Relaxed structures from a DFT study of CH2C adsorbed on Si-terminated Mo3Si(110)

They can include metastable forms and reference structures, such as a clean host or a free molecule. Learned potentials proposed many of the starting structures, and made any amorphous part.

A slab (C2H2Mo48Si24), relaxed in rev-vdW-DF2 with the first 32 atoms held:
76
Lattice="11.9807 0 0 -3.9936 11.2955 0 0 0 22.5" pbc="T T F"
Si 5.99 0 6
Si 9.984 1.412 6
Si 1.997 2.824 6
Si 5.99 4.236 6
Si -1.997 5.648 6
Si 1.997 7.06 6
Si 5.99 8.472 6
Si -1.997 9.884 6
Mo 0.499 0.706 6.865
Mo 3.494 0.706 6.865
Mo -0.499 3.53 6.865
Mo 8.486 3.53 6.865
Mo 4.493 6.354 6.865
Mo 7.488 6.354 6.865
Mo 0.499 9.178 6.865
Mo 3.494 9.178 6.865
Mo 7.987 0.706 7.729
Mo 5.99 2.118 7.729
Mo 3.994 3.53 7.729
Mo 1.997 4.942 7.729
Mo 0 6.354 7.729
Mo -1.997 7.766 7.729
Mo 7.987 9.178 7.729
Mo 5.99 10.589 7.729
Mo 1.498 2.118 8.594
Mo 10.483 2.118 8.594
Mo 6.489 4.942 8.594
Mo 9.485 4.942 8.594
Mo 2.496 7.766 8.594
Mo 5.491 7.766 8.594
Mo -1.498 10.589 8.594
Mo 1.498 10.589 8.594
Si 0.002 0.005 9.437
Si 3.988 1.393 9.442
Si 8 2.834 9.437
Si -0.003 4.228 9.432
Si 3.996 5.659 9.423
Si 7.978 7.055 9.436
Si 0.009 8.494 9.446
Si 3.993 9.875 9.438
Mo 9.44 0.615 10.342
Mo 6.569 0.766 10.315
Mo 5.43 3.435 10.315
Mo 2.557 3.614 10.315
Mo 1.437 6.273 10.319
Mo -1.436 6.444 10.316
Mo -2.574 9.112 10.324
Mo 6.54 9.268 10.326
Mo 0.004 2.124 11.147
Mo 9.995 3.572 11.147
Mo 5.976 6.331 11.126
Mo 1.996 0.707 11.17
Mo 7.984 4.95 11.155
Mo 3.986 7.77 11.152
Mo 2.003 9.185 11.181
Mo 0.005 10.596 11.169
Mo 4.452 2.048 12.108
Mo 7.51 2.22 12.069
Mo 0.453 4.884 12.105
Mo 3.535 5.006 12.103
Mo 8.42 7.691 12.1
Mo -0.462 7.839 12.114
Mo 4.548 10.5 12.234
Mo 7.553 10.714 12.188
Si 6.068 0.067 12.702
Si 9.929 1.515 12.704
Si 2.041 2.891 12.685
Si 5.93 4.186 12.687
Si -1.953 5.736 12.691
Si 1.95 6.999 12.689
Si 6.034 8.42 12.665
Si -2.049 9.818 12.704
C 5.932 11.23 13.693
C 6.982 10.823 14.525
H 11.632 0.265 15.002
H 6.968 9.84 15.008

A slab (C2H2Mo48Si24), relaxed in rev-vdW-DF2 with the first 32 atoms held:
76
Lattice="11.9807 0 0 -3.9936 11.2955 0 0 0 22.5" pbc="T T F"
Si 5.99 0 6
Si 9.984 1.412 6
Si 1.997 2.824 6
Si 5.99 4.236 6
Si -1.997 5.648 6
Si 1.997 7.06 6
Si 5.99 8.472 6
Si -1.997 9.884 6
Mo 0.499 0.706 6.865
Mo 3.494 0.706 6.865
Mo -0.499 3.53 6.865
Mo 8.486 3.53 6.865
Mo 4.493 6.354 6.865
Mo 7.488 6.354 6.865
Mo 0.499 9.178 6.865
Mo 3.494 9.178 6.865
Mo 7.987 0.706 7.729
Mo 5.99 2.118 7.729
Mo 3.994 3.53 7.729
Mo 1.997 4.942 7.729
Mo 0 6.354 7.729
Mo -1.997 7.766 7.729
Mo 7.987 9.178 7.729
Mo 5.99 10.589 7.729
Mo 1.498 2.118 8.594
Mo 10.483 2.118 8.594
Mo 6.489 4.942 8.594
Mo 9.485 4.942 8.594
Mo 2.496 7.766 8.594
Mo 5.491 7.766 8.594
Mo -1.498 10.589 8.594
Mo 1.498 10.589 8.594
Si 0.016 0.014 9.445
Si 3.978 1.398 9.444
Si 7.993 2.831 9.435
Si -0.01 4.224 9.44
Si 3.997 5.659 9.436
Si 7.982 7.044 9.438
Si 0.003 8.471 9.436
Si 3.981 9.879 9.427
Mo 9.426 0.621 10.315
Mo 6.546 0.79 10.32
Mo 5.427 3.442 10.318
Mo 2.533 3.628 10.317
Mo 1.416 6.281 10.315
Mo -1.436 6.419 10.348
Mo -2.527 9.084 10.319
Mo 6.557 9.267 10.311
Mo 9.979 3.525 11.146
Mo 7.954 4.917 11.15
Mo 4.009 7.788 11.126
Mo 2 0.71 11.171
Mo -0.003 2.12 11.179
Mo 5.984 6.35 11.154
Mo 1.984 9.181 11.163
Mo -0.008 10.588 11.179
Mo 4.424 2.051 12.107
Mo 7.526 2.184 12.109
Mo 3.54 5.017 12.098
Mo 8.408 7.697 12.072
Mo 4.448 10.53 12.098
Mo 7.535 10.643 12.115
Mo 0.399 4.915 12.222
Mo -0.385 7.849 12.23
Si 2.055 7.011 12.648
Si 6.033 0.072 12.689
Si 9.935 1.351 12.687
Si 2.02 2.913 12.71
Si 5.921 4.163 12.693
Si 9.88 5.666 12.717
Si 6.024 8.538 12.682
Si -2.051 9.798 12.707
C -0.5 6.019 13.703
C -0.437 7.156 14.526
H 0.509 7.406 15.025
H -1.332 7.541 15.021

A slab (C2H2Mo48Si24), relaxed in rev-vdW-DF2 with the first 32 atoms held:
76
Lattice="11.9807 0 0 -3.9936 11.2955 0 0 0 22.5" pbc="T T F"
Si 5.99 0 6
Si 9.984 1.412 6
Si 1.997 2.824 6
Si 5.99 4.236 6
Si -1.997 5.648 6
Si 1.997 7.06 6
Si 5.99 8.472 6
Si -1.997 9.884 6
Mo 0.499 0.706 6.865
Mo 3.494 0.706 6.865
Mo -0.499 3.53 6.865
Mo 8.486 3.53 6.865
Mo 4.493 6.354 6.865
Mo 7.488 6.354 6.865
Mo 0.499 9.178 6.865
Mo 3.494 9.178 6.865
Mo 7.987 0.706 7.729
Mo 5.99 2.118 7.729
Mo 3.994 3.53 7.729
Mo 1.997 4.942 7.729
Mo 0 6.354 7.729
Mo -1.997 7.766 7.729
Mo 7.987 9.178 7.729
Mo 5.99 10.589 7.729
Mo 1.498 2.118 8.594
Mo 10.483 2.118 8.594
Mo 6.489 4.942 8.594
Mo 9.485 4.942 8.594
Mo 2.496 7.766 8.594
Mo 5.491 7.766 8.594
Mo -1.498 10.589 8.594
Mo 1.498 10.589 8.594
Si 0.012 0.012 9.438
Si 3.985 1.4 9.436
Si 7.993 2.833 9.426
Si -0.01 4.229 9.435
Si 4.006 5.661 9.441
Si 7.975 7.046 9.44
Si 0.011 8.477 9.429
Si 3.988 9.883 9.44
Mo 9.433 0.636 10.336
Mo 6.531 0.778 10.323
Mo 5.431 3.449 10.311
Mo 2.554 3.614 10.316
Mo 1.442 6.266 10.324
Mo -1.436 6.434 10.318
Mo -2.557 9.083 10.316
Mo 6.533 9.263 10.315
Mo -0.013 10.568 11.144
Mo 2.005 0.701 11.156
Mo 0.03 2.137 11.151
Mo 9.99 3.521 11.168
Mo 7.987 4.937 11.165
Mo 5.994 6.358 11.167
Mo 3.995 7.757 11.176
Mo 1.999 9.175 11.155
Mo 4.458 2.043 12.103
Mo 7.599 2.188 12.104
Mo 0.46 4.875 12.11
Mo 3.55 4.996 12.111
Mo 8.433 7.697 12.107
Mo -0.451 7.827 12.108
Mo 4.412 10.559 12.138
Mo 7.562 10.645 12.077
Si 5.977 0.048 12.709
Si 2.065 2.889 12.691
Si 5.96 4.162 12.697
Si -1.949 5.713 12.687
Si 1.955 6.994 12.693
Si 6.027 8.561 12.696
Si -2.037 9.809 12.688
Si 10.094 1.396 12.792
C 8.29 0.874 13.554
C 9.218 1.168 14.623
H 9.639 0.35 15.222
H 9.138 2.126 15.156
